Relaxed structures: Cmcm YSi(111) on Fm-3m Ir2P(110)

2 cells of YSi(111) on 3 of Ir2P(110), with [11-2] along [1-1-2]; the film is strained by +4.9% and −1.2% in the plane and −0.3% along its normal. The learned potential PET-MAD placed the film on the substrate, for up to three pairs of terminations. DFT then relaxed up to 6 Å on each side of the interface, with the rest of the substrate held and the rest of the film rigid, and the same atoms of each slab alone.

The interface (36 Ir, 18 P, 20 Si and 20 Y atoms), relaxed in r2SCAN+rVV10:
94
Lattice="3.911 5.531 0 -7.822 5.531 0 0 0 38.4" pbc="T T F"
P -1.952 2.77 7.434
P 1.959 2.77 7.434
P -1.952 8.301 7.434
Ir 0.003 1.362 7.45
Ir -3.907 4.173 7.452
Ir 0.004 4.173 7.452
Ir -3.908 6.893 7.45
Ir 0.003 6.893 7.45
Ir -3.907 9.704 7.452
P -7.818 5.533 9.336
P -3.907 5.533 9.336
P 0.004 5.533 9.336
Ir -1.952 1.385 9.37
Ir -5.864 4.148 9.372
Ir -1.953 4.148 9.372
Ir 1.958 4.148 9.372
Ir -5.863 6.915 9.37
Ir -1.952 6.915 9.37
Ir 0.002 1.382 11.305
P -1.953 2.767 11.321
P 1.958 2.767 11.321
Ir -3.909 4.149 11.305
Ir 0.002 4.149 11.305
Ir -3.909 6.913 11.305
Ir 0.002 6.913 11.305
P -1.953 8.298 11.321
Ir -3.909 9.68 11.305
P -7.811 5.535 13.221
Ir -1.944 1.382 13.298
Ir -5.817 4.135 13.263
Ir -1.956 4.146 13.273
Ir 1.915 4.142 13.272
P -3.899 5.529 13.261
P -0.012 5.529 13.274
Ir -5.861 6.9 13.255
Ir -1.964 6.907 13.284
Ir -3.895 9.672 15.102
Ir 0.095 1.416 15.245
P -5.844 8.31 15.222
P -1.96 8.28 15.228
P -1.95 2.735 15.255
Ir -3.873 4.109 15.256
Ir -0.057 4.127 15.266
Ir -3.958 6.914 15.257
Ir -0.02 6.898 15.257
P -0.015 0.017 16.984
Ir -5.941 4.237 17.118
Ir 2.01 4.188 17.106
P -3.846 5.447 17.112
Ir -1.944 1.375 17.239
P 0.003 5.536 17.157
Ir -2 6.974 17.301
Ir -1.925 4.163 17.411
Ir -5.566 6.926 17.683
Si -3.692 8.243 18.671
Si -1.765 2.619 19.249
Y -0.667 8.739 19.253
Y 0.927 3.405 19.429
Y -0.048 0.039 19.744
Y -2.019 5.616 19.922
Si -5.063 6.364 20.023
Si 0.834 6.343 20.236
Si -6.367 7.418 21.866
Si -0.558 7.463 21.922
Y -3.497 8.134 21.965
Y -1.517 2.581 22.074
Y -4.665 4.869 22.598
Y 1.211 4.846 22.677
Si -7.621 5.485 22.79
Si -1.763 5.521 22.851
Si -1.149 1.157 24.604
Si -3.105 6.688 24.604
Y -6.079 7.369 24.79
Y -0.212 7.369 24.79
Y -1.366 4.085 25.39
Y -3.322 9.616 25.39
Si -4.338 4.767 25.573
Si 1.528 4.767 25.573
Si -5.646 5.942 27.343
Si 0.221 5.942 27.343
Y -0.789 1.069 27.533
Y -2.744 6.6 27.533
Y -3.899 3.328 28.114
Y 1.968 3.328 28.114
Si -0.998 4.02 28.291
Si -2.954 9.551 28.291
Si -2.324 5.122 30.183
Si 3.542 5.122 30.183
Y -5.276 5.878 30.237
Y 0.59 5.878 30.237
Y -0.655 2.646 30.801
Y -2.61 8.177 30.801
Si -3.668 3.276 31.042
Si 2.199 3.276 31.042

The strained slab of Cmcm YSi(111) alone (20 Si and 20 Y atoms), relaxed in r2SCAN+rVV10:
40
Lattice="3.911 5.531 0 -7.822 5.531 0 0 0 25.6" pbc="T T F"
Si -1.702 2.643 6.841
Si -3.658 8.173 6.841
Y 1.168 3.293 7.075
Y -0.787 8.823 7.075
Y -0.067 0.049 7.642
Y -2.023 5.58 7.643
Si -4.996 6.334 7.689
Si 0.87 6.334 7.69
Si -6.346 7.463 9.597
Si -0.479 7.464 9.597
Y -1.489 2.612 9.755
Y -3.445 8.143 9.756
Y -4.596 4.869 10.339
Y 1.27 4.869 10.339
Si -7.567 5.524 10.535
Si -1.7 5.524 10.535
Si -1.069 1.158 12.315
Si -3.024 6.689 12.315
Y -5.998 7.37 12.5
Y -0.132 7.37 12.5
Y -1.286 4.087 13.101
Y -3.241 9.618 13.101
Si -4.257 4.768 13.284
Si 1.609 4.768 13.284
Si -5.565 5.943 15.054
Si 0.301 5.943 15.054
Y -0.708 1.071 15.244
Y -2.663 6.602 15.244
Y -3.818 3.329 15.824
Y 2.048 3.329 15.824
Si -0.918 4.021 16.002
Si -2.873 9.552 16.002
Si -2.243 5.124 17.894
Si 3.623 5.124 17.894
Y -5.196 5.879 17.948
Y 0.671 5.879 17.948
Y -0.574 2.648 18.512
Y -2.529 8.179 18.512
Si -3.587 3.278 18.753
Si 2.28 3.278 18.753
